Relaxed structures from a DFT study of one Bi atom on free-standing monolayer h-BN with a four-atom hole (one N and its three neighbours)

They can include metastable forms and reference structures, such as a clean host or a free molecule. Learned potentials proposed many of the starting structures, and made any amorphous part.

A slab (B33BiN35, net moment 1 μB), relaxed in r2SCAN+rVV10:
69
Lattice="14.9964 0 0 -7.4982 12.9873 0 0 0 14" pbc="T T F"
N -4.881 12.969 6.356
N 5.029 0.016 6.512
B 3.785 0.76 6.525
N -1.244 2.26 6.471
N -3.736 10.841 6.537
N -1.253 10.827 6.542
B -2.488 11.558 6.51
N 7.514 0.006 6.628
B 6.276 0.739 6.593
N 3.783 2.186 6.649
B 12.484 2.869 6.645
N 12.49 4.333 6.649
B -1.256 5.042 6.646
N -1.261 6.489 6.637
B -2.511 7.221 6.64
B -0.013 7.208 6.647
N -2.515 8.666 6.594
N -0.018 8.651 6.621
B -3.765 9.396 6.62
B -1.262 9.382 6.576
B -0.007 11.549 6.607
B -4.994 11.563 6.615
B 8.77 0.723 6.726
N 6.271 2.18 6.667
B 0.013 2.848 6.666
B 5.029 2.907 6.696
B 7.519 2.9 6.738
N 0.004 4.321 6.667
B 1.251 5.041 6.709
B 11.241 5.062 6.702
N 1.238 6.481 6.696
N 11.233 6.512 6.699
B 1.229 9.372 6.694
N 1.223 10.815 6.684
N 11.256 2.149 6.778
N 8.761 2.17 6.751
B 2.534 2.88 6.751
B 10.013 2.883 6.764
N 2.508 4.329 6.759
N 5.015 4.344 6.786
N 7.509 4.345 6.801
N 10 4.337 6.752
B 3.759 5.053 6.79
B 6.263 5.07 6.834
B 8.755 5.07 6.8
N 3.741 6.49 6.823
N 8.743 6.521 6.844
B 2.485 7.201 6.77
B 9.985 7.249 6.769
N 2.469 8.637 6.792
N -5.024 8.701 6.753
B 2.46 11.539 6.815
N 2.509 12.98 6.815
B 11.302 0.694 6.9
N 1.279 2.234 6.945
N 6.251 6.512 6.92
B 4.988 7.215 6.918
B 7.496 7.251 6.944
B 3.707 9.353 6.942
B 8.723 9.454 6.914
N -6.217 10.906 6.902
N 4.967 8.645 7.023
N 3.662 10.784 6.975
N 7.487 8.702 7.067
N 4.993 12.921 7.116
B 6.208 9.379 7.208
B 4.87 11.503 7.196
N 6.07 10.767 7.501
Bi 7.342 12.407 7.644

A slab (B33BiN35, net moment 1 μB), relaxed in r2SCAN+rVV10:
69
Lattice="14.9964 0 0 -7.4982 12.9873 0 0 0 14" pbc="T T F"
N -1.268 2.245 6.369
N 12.483 4.335 6.44
N 11.209 2.189 6.495
B 9.961 2.909 6.511
B 12.462 2.885 6.451
N 9.974 4.348 6.507
B -1.256 5.044 6.49
B 11.231 5.056 6.478
N -3.748 6.492 6.52
N -1.242 6.485 6.48
B -2.491 7.204 6.506
B 0.007 7.213 6.507
N -2.475 8.64 6.546
N 0.013 8.656 6.489
B -1.235 9.377 6.514
B 1.257 9.387 6.518
N -1.23 10.821 6.533
N 1.247 10.833 6.516
B -0.001 11.554 6.53
N 7.474 0.011 6.566
N 9.965 0.02 6.585
B 6.214 0.727 6.636
B 8.713 0.742 6.567
B 11.208 0.764 6.625
N 8.717 2.183 6.562
B 7.466 2.902 6.613
N -0.01 4.324 6.586
N 7.479 4.347 6.635
B 1.248 5.049 6.644
B 8.727 5.071 6.599
N 1.254 6.493 6.569
B 2.504 7.225 6.607
B 10.003 7.215 6.644
N 2.507 8.67 6.571
B 3.756 9.4 6.627
N 3.726 10.845 6.615
B 2.481 11.562 6.572
N 6.222 2.174 6.66
B -0.017 2.85 6.691
B 4.969 2.886 6.731
N 4.987 4.34 6.729
B 3.746 5.068 6.728
B 6.234 5.071 6.692
N 3.755 6.517 6.678
N 6.247 6.521 6.718
N 8.741 6.512 6.673
B 5.005 7.25 6.699
N 5.018 8.702 6.694
B -3.714 9.353 6.697
B -2.471 11.543 6.651
B 4.974 11.568 6.73
N -2.523 12.985 6.701
B 3.679 0.694 6.833
N 3.724 2.155 6.817
N 2.496 4.344 6.765
B 7.498 7.248 6.756
N -4.972 8.643 6.769
B 6.274 9.45 6.801
N -3.672 10.783 6.762
N 6.218 10.902 6.844
N 12.374 0.006 6.91
B 2.494 2.889 6.885
N 7.512 8.696 6.885
B 8.791 9.37 7.006
B -4.879 11.492 7.021
N -5.011 12.909 6.974
N 1.217 2.296 7.094
N -6.065 10.746 7.337
Bi 7.67 12.377 7.631

A slab (B33BiN35, net moment 1 μB), relaxed in r2SCAN+rVV10:
69
Lattice="14.9964 0 0 -7.4982 12.9873 0 0 0 14" pbc="T T F"
Bi 7.323 12.369 6.373
N 6.063 10.738 6.673
N -1.22 2.288 6.901
B 6.203 9.362 7.002
B 4.877 11.484 6.989
N 5.009 12.901 7.035
B 12.499 2.88 7.114
N 7.482 8.687 7.121
N -4.878 12.985 7.088
B 11.315 0.686 7.174
N 11.27 2.147 7.186
N -2.498 4.336 7.233
B 7.496 7.24 7.248
N 4.969 8.634 7.239
B 8.72 9.442 7.203
N 3.67 10.775 7.248
N -6.221 10.893 7.159
N 8.772 2.166 7.344
B 0.014 2.842 7.304
B 10.025 2.878 7.271
N 10.007 4.331 7.272
B 8.76 5.062 7.31
B 11.247 5.06 7.271
N -3.757 6.508 7.322
N 6.253 6.503 7.33
N 8.747 6.512 7.284
B 9.989 7.242 7.302
N -5.02 8.694 7.308
B 3.712 9.345 7.31
B -4.977 11.559 7.27
N 2.521 12.977 7.306
N 5.029 0.012 7.414
N 7.52 0.003 7.438
B 6.281 0.733 7.434
B 8.78 0.719 7.369
B 3.786 0.755 7.373
N 6.277 2.175 7.439
B 7.528 2.894 7.389
N 0.008 4.315 7.408
N 7.515 4.338 7.367
B -1.251 5.04 7.353
B 6.267 5.063 7.402
N -1.256 6.485 7.428
B -2.506 7.216 7.392
B 4.991 7.207 7.36
N -2.51 8.662 7.429
B -3.758 9.391 7.374
N -3.729 10.837 7.385
B 2.468 11.535 7.357
B -2.483 11.554 7.428
N 3.785 2.18 7.502
B 2.532 2.876 7.545
B 5.033 2.9 7.488
N 5.02 4.339 7.493
B 1.253 5.035 7.506
B 3.763 5.047 7.522
N 1.239 6.476 7.518
N 3.745 6.484 7.481
B -0.01 7.204 7.491
B 2.488 7.195 7.495
N -0.016 8.647 7.511
N 2.473 8.632 7.457
B -1.259 9.378 7.482
B 1.233 9.368 7.489
N -1.25 10.824 7.485
N 1.228 10.813 7.472
B -0.002 11.546 7.473
N 1.265 2.236 7.627
N 2.511 4.326 7.556
